Relaxed surfaces of Ba4NiO6 (R-3c)

Miller indices refer to the conventional cell with roughly a = 10.1 Å, c = 12.4 Å. A slab's termination, or an adsorbate's site, needn't be the most stable one. Unless it was free, the lattice is the bulk crystal's, which may come from another functional.

A (11-20) slab (24 Ba, 6 Ni and 36 O atoms), relaxed in r2SCAN+rVV10:
66
Lattice="7.1491 0 0 0.2569 10.1975 0 0 0 30.8287" pbc="T T F"
Ba 2.222 2.926 7.499
O 2.128 0.113 8.005
Ni 0.496 0.178 8.395
O 1.237 4.85 8.456
O 7.182 1.768 8.742
Ba 1.936 7.154 8.978
O 3.966 2.893 9.149
O 7.091 9.197 9.316
Ba 4.401 0.536 9.698
Ba 6.161 4.447 9.681
O 3.962 6.388 9.988
Ba 2.705 4.307 10.97
O 0.602 6.041 11.24
Ba 0.85 0.787 11.328
O 3.242 9.367 11.324
Ba 5.545 7.652 11.485
O 0.408 3.385 11.991
O 3.099 1.687 12.08
O 5.414 0.15 12.225
O 5.449 5.115 12.302
Ba 2.07 7.572 12.702
Ni 3.552 0.03 12.944
Ba 5.288 2.648 12.92
Ni 7.266 5.104 12.902
O 1.991 5.116 13.535
O 1.985 10.09 13.624
O 6.97 6.807 13.808
O 4.23 8.518 13.813
Ba 1.825 2.587 14.314
O 6.738 4.133 14.529
O 4.108 1.009 14.552
Ba 6.552 9.483 14.736
Ba 4.61 5.855 14.773
Ba 1.036 5.855 16.056
Ba 2.977 9.483 16.092
O 0.534 1.009 16.276
O 3.163 4.133 16.3
Ba 5.399 2.587 16.515
O 3.395 6.807 17.021
O 0.655 8.518 17.016
O 5.56 10.09 17.205
O 5.566 5.116 17.294
Ni 7.126 0.03 17.885
Ba 1.713 2.648 17.909
Ni 3.692 5.104 17.926
Ba 5.644 7.572 18.126
O 1.874 5.115 18.527
O 1.84 0.15 18.604
O 6.673 1.687 18.749
O 3.983 3.385 18.838
Ba 1.971 7.652 19.344
Ba 4.425 0.787 19.5
O 6.817 9.367 19.504
O 4.176 6.041 19.588
Ba 6.28 4.307 19.859
O 0.388 6.388 20.841
Ba 0.827 0.536 21.131
Ba 2.587 4.447 21.148
O 3.517 9.197 21.513
O 0.391 2.893 21.679
Ba 5.511 7.154 21.85
O 3.608 1.768 22.086
Ni 4.07 0.178 22.434
O 4.811 4.85 22.373
O 5.703 0.113 22.824
Ba 5.796 2.926 23.33

A (11-20) slab (24 Ba, 6 Ni and 36 O atoms), relaxed in r2SCAN+rVV10:
66
Lattice="7.1491 0 0 0.2569 10.1975 0 0 0 29.5108" pbc="T T F"
Ba 1.15 0.665 8.023
Ba 2.553 4.433 8.023
O 0.652 6.072 8.193
O 3.308 9.224 8.193
Ba 5.554 7.648 8.428
O 3.122 1.739 8.859
O 0.581 3.36 8.859
O 5.304 5.128 9.106
O 5.805 10.168 9.106
Ba 5.426 2.549 9.456
Ni 3.638 0.004 9.745
Ni 7.214 5.095 9.745
Ba 1.98 7.648 9.714
O 1.944 5.125 10.392
O 2.015 10.171 10.392
O 6.863 6.77 10.669
O 4.246 8.526 10.669
Ba 1.851 2.549 11.168
O 4.188 1.045 11.315
O 6.664 4.053 11.315
Ba 4.56 5.739 11.591
Ba 6.549 9.557 11.591
Ba 0.984 5.769 12.918
Ba 2.976 9.527 12.918
O 0.57 1.011 13.171
O 3.133 4.088 13.171
Ba 5.426 2.549 13.367
O 3.293 6.778 13.817
O 0.667 8.518 13.817
O 5.554 5.138 14.084
O 5.555 10.158 14.084
Ba 5.554 7.648 14.697
Ni 0 0 14.755
Ba 1.851 2.549 14.814
Ni 3.703 5.099 14.755
O 1.851 0.04 15.426
O 1.852 5.059 15.426
O 6.739 1.679 15.694
O 4.113 3.42 15.694
Ba 1.98 7.648 16.144
O 4.273 6.11 16.34
O 6.836 9.186 16.34
Ba 4.43 0.671 16.593
Ba 6.422 4.428 16.593
Ba 0.857 0.641 17.92
Ba 2.846 4.458 17.92
O 0.742 6.144 18.196
O 3.218 9.152 18.196
Ba 5.554 7.648 18.343
O 3.16 1.671 18.842
O 0.543 3.427 18.842
O 5.391 0.027 19.118
O 5.462 5.072 19.118
Ba 5.426 2.549 19.797
Ni 0.192 5.103 19.766
Ni 3.768 10.194 19.766
Ba 1.98 7.648 20.054
O 1.601 0.03 20.404
O 2.102 5.069 20.404
O 6.825 6.837 20.652
O 4.284 8.459 20.652
Ba 1.851 2.549 21.083
O 4.098 0.974 21.318
O 6.754 4.125 21.318
Ba 4.853 5.764 21.488
Ba 6.256 9.532 21.488

A (10-11) slab (32 Ba, 8 Ni and 48 O atoms), relaxed in r2SCAN+rVV10 with the first 36 atoms held:
88
Lattice="7.1491 0 0 -0.2569 14.2959 0 0 0 30.0212" pbc="T T F"
O 3.983 1.797 12.352
O 1.597 3.207 12.424
O 3.855 8.945 12.352
O 1.468 10.355 12.424
Ba 5.169 6.379 12.759
Ba 5.041 13.527 12.759
O 0.409 0.533 13.638
O 0.28 7.681 13.638
Ba 6.157 2.822 13.699
Ba 1.595 5.456 13.699
Ba 6.028 9.97 13.699
Ba 1.466 12.604 13.699
O 3.843 4.181 13.76
O 3.715 11.329 13.76
Ba 2.582 1.898 14.639
Ba 2.454 9.046 14.639
O 5.171 0.63 15.047
O 6.495 5.417 14.974
O 5.043 7.778 15.047
O 6.367 12.565 14.974
Ni 7.021 0.126 15.486
Ni 6.892 7.274 15.486
O 1.593 6.77 15.925
O 1.464 13.918 15.925
O 0.268 1.983 15.998
O 0.14 9.131 15.998
Ba 4.181 5.502 16.333
Ba 4.053 12.65 16.333
O 2.921 3.219 17.212
O 2.792 10.367 17.212
Ba 5.169 1.945 17.273
Ba 0.607 4.578 17.273
O 6.355 6.868 17.334
Ba 5.041 9.093 17.273
Ba 0.479 11.726 17.273
O 6.227 14.015 17.334
O 5.668 0.007 7.971
O 5.54 7.155 7.971
Ni 0.046 0.057 8.786
Ni -0.082 7.205 8.786
O 1.618 6.575 8.989
O 1.49 13.723 8.989
Ba 3.933 5.418 9.147
Ba 3.805 12.566 9.147
O 0.283 1.762 9.249
O 0.154 8.91 9.249
Ba 4.901 1.743 9.808
Ba 4.773 8.891 9.808
O 2.94 3.184 10.148
O 2.812 10.332 10.148
Ba 0.627 4.242 10.154
Ba 0.498 11.39 10.154
O 6.349 6.64 10.321
O 6.221 13.788 10.321
Ba 1.714 0.865 11.222
Ba 1.585 8.013 11.222
O 5.258 3.972 11.296
O 5.129 11.12 11.296
O 2.924 5.487 11.497
O 2.795 12.635 11.497
Ni 3.444 3.641 11.916
Ni 3.316 10.788 11.916
Ba 1.615 0.983 18.238
Ba 1.487 8.131 18.239
O 5.226 4.2 18.525
O 5.097 11.348 18.525
O 2.826 5.601 18.679
O 2.697 12.749 18.679
Ni 3.35 3.79 19.058
Ni 3.221 10.938 19.058
O 3.871 1.843 19.567
O 1.543 3.456 19.572
O 3.742 8.991 19.567
O 1.415 10.604 19.572
Ba 5.113 6.464 19.776
Ba 4.985 13.612 19.776
O 0.269 0.598 20.537
O 0.14 7.745 20.537
Ba 6.131 2.928 20.759
Ba 6.004 10.076 20.758
O 3.824 4.298 20.855
O 3.696 11.446 20.855
Ba 1.652 5.66 21.194
Ba 1.523 12.808 21.194
Ba 2.293 2.236 21.718
Ba 2.166 9.385 21.719
O 0.651 3.849 22.352
O 0.523 10.996 22.352

A (21-31) slab (32 Ba, 8 Ni and 48 O atoms), relaxed in r2SCAN+rVV10 with the first 33 atoms held:
88
Lattice="7.1491 0 0 0.3853 16.0958 0 0 0 28.2545" pbc="T T F"
O 0.666 4.74 11.827
Ba 4.695 9.754 11.826
O 4.357 12.646 11.816
O 2.11 14.28 12.067
Ba 5.426 0.864 12.244
O 5.428 3.445 12.388
Ba 5.554 6.119 12.578
O 3.294 7.676 12.788
Ni 0.128 3.286 13.037
Ba 6.671 13.325 12.996
Ba 1.121 9.344 13.079
O 4.497 14.993 13.286
Ba 1.851 0.453 13.496
O 1.978 3.128 13.687
Ba 1.98 5.709 13.831
O 5.681 8.389 14.007
O 6.74 1.833 14.248
Ba 3.096 12.915 14.248
O 3.435 10.023 14.258
O 6.881 4.594 14.451
Ni 3.831 8.132 14.624
O 0.782 11.669 14.797
Ba 4.567 3.349 15
O 4.228 6.241 14.99
O 0.922 14.431 15
O 1.982 7.875 15.241
Ba 5.683 10.555 15.418
O 5.685 13.136 15.562
Ba 5.811 15.81 15.752
O 3.166 1.271 15.962
Ba 6.542 6.92 16.17
Ni 0.385 12.977 16.211
Ba 0.992 2.939 16.252
Ba 2.599 9.422 7.785
O 3.207 6.664 7.996
O 6.889 14.42 8.333
O 4.077 3.384 8.465
Ni 3.412 4.979 8.579
Ba 4.908 16.03 8.585
Ba 5.559 7.527 8.725
O 0.693 8.336 8.732
O 0.76 10.904 8.757
O 1.808 4.536 9.086
O 4.743 9.808 9.122
Ba 5.734 12.401 9.303
O 6.095 1.311 9.665
O 3.53 14.149 9.656
Ba 6.508 3.64 9.757
Ba 1.186 15.701 9.905
Ni 0.353 9.639 10.011
O 4.256 5.459 10.073
Ba 1.88 6.842 10.433
Ba 2.163 12.21 10.408
O 2.064 9.521 10.61
O 5.791 14.704 10.921
Ba 2.885 3.064 11.013
O 3.177 0.316 11.097
O 6.766 8.208 11.1
O 7.056 10.985 11.302
Ni 3.981 14.528 11.466
O 0.603 2.036 11.735
O 4.402 8.575 16.463
Ba 2.14 10.088 16.686
O 2.233 12.936 16.886
Ba 2.01 15.545 17.129
O 5.667 1.886 17.214
Ba 3.154 6.505 17.439
O 3.425 3.486 17.516
O 6.954 11.539 17.464
Ni 3.847 1.648 17.703
O 7.069 14.235 17.735
O 0.702 5.053 17.907
Ba 4.743 13.049 17.975
O 4.353 15.798 17.991
O 0.918 8.211 18.309
O 5.773 6.658 18.658
Ba 5.702 3.919 18.951
Ni 0.464 6.547 18.963
Ba 5.757 9.417 18.974
O 3.41 10.792 19.053
Ba 1.287 12.364 19.362
Ba 5.958 0.312 19.501
O 4.1 1.942 19.532
O 0.363 2.157 19.472
Ba 2.175 3.637 19.856
O 2.003 6.368 19.899
Ba 2.171 8.956 20.472
O 0.305 10.437 20.463

A (01-12) slab (24 Ba, 6 Ni and 36 O atoms), relaxed in r2SCAN+rVV10 with the first 30 atoms held:
66
Lattice="7.1491 0 0 0 10.0191 0 0 0 31.0963" pbc="T T F"
O 0.14 0.936 12.133
O 3.715 4.073 12.133
Ba 5.041 0 12.999
Ba 1.466 5.01 12.999
Ba 5.041 6.327 12.999
Ba 1.466 8.701 12.999
O 2.792 0.936 13.865
O 6.367 4.073 13.865
O 0.152 6.612 14.543
O 3.726 8.416 14.543
Ba 0.479 1.846 14.877
Ba 4.053 3.164 14.877
Ni 3.189 0 15.548
O 5.039 0.666 15.496
O 1.464 4.343 15.496
Ni 6.764 5.01 15.548
O 4.914 5.676 15.6
O 1.34 9.353 15.6
Ba 2.325 6.855 16.219
Ba 5.9 8.173 16.219
O 2.652 1.603 16.553
O 6.227 3.407 16.553
O 0.012 5.946 17.231
O 3.586 9.083 17.231
Ba 1.338 0 18.098
Ba 4.912 1.318 18.098
Ba 1.338 3.692 18.098
Ba 4.912 5.01 18.098
O 2.664 5.946 18.964
O 6.239 9.083 18.964
Ba 4.317 5.798 7.645
Ba 0.742 9.23 7.645
O 2.42 7.283 8.029
O 5.994 7.745 8.029
O 0.175 1.248 9.307
O 3.75 3.762 9.307
Ba 0.484 6.674 9.814
Ba 4.058 8.355 9.814
O 4.966 5.753 10.268
O 1.392 9.276 10.268
O 5.049 0.68 10.548
O 1.474 4.33 10.548
Ni 6.872 0.031 10.587
Ba 2.425 1.877 10.613
Ba 5.999 3.133 10.613
Ni 3.298 4.978 10.587
O 2.757 6.617 11.475
O 6.332 8.412 11.475
O 0.037 1.594 19.631
O 3.611 3.416 19.631
Ba 0.376 6.748 19.997
Ba 3.95 8.281 19.997
Ni 6.634 0.009 20.64
Ni 3.059 5 20.64
O 4.93 5.71 20.59
O 1.355 9.319 20.59
O 4.849 0.693 20.715
O 1.275 4.316 20.715
Ba 2.331 1.986 21.369
Ba 5.905 3.023 21.369
O 2.521 6.634 21.686
O 6.096 8.395 21.686
O 0.018 0.901 22.265
O 3.593 4.109 22.265
Ba 4.533 6.267 22.909
Ba 0.958 8.762 22.909
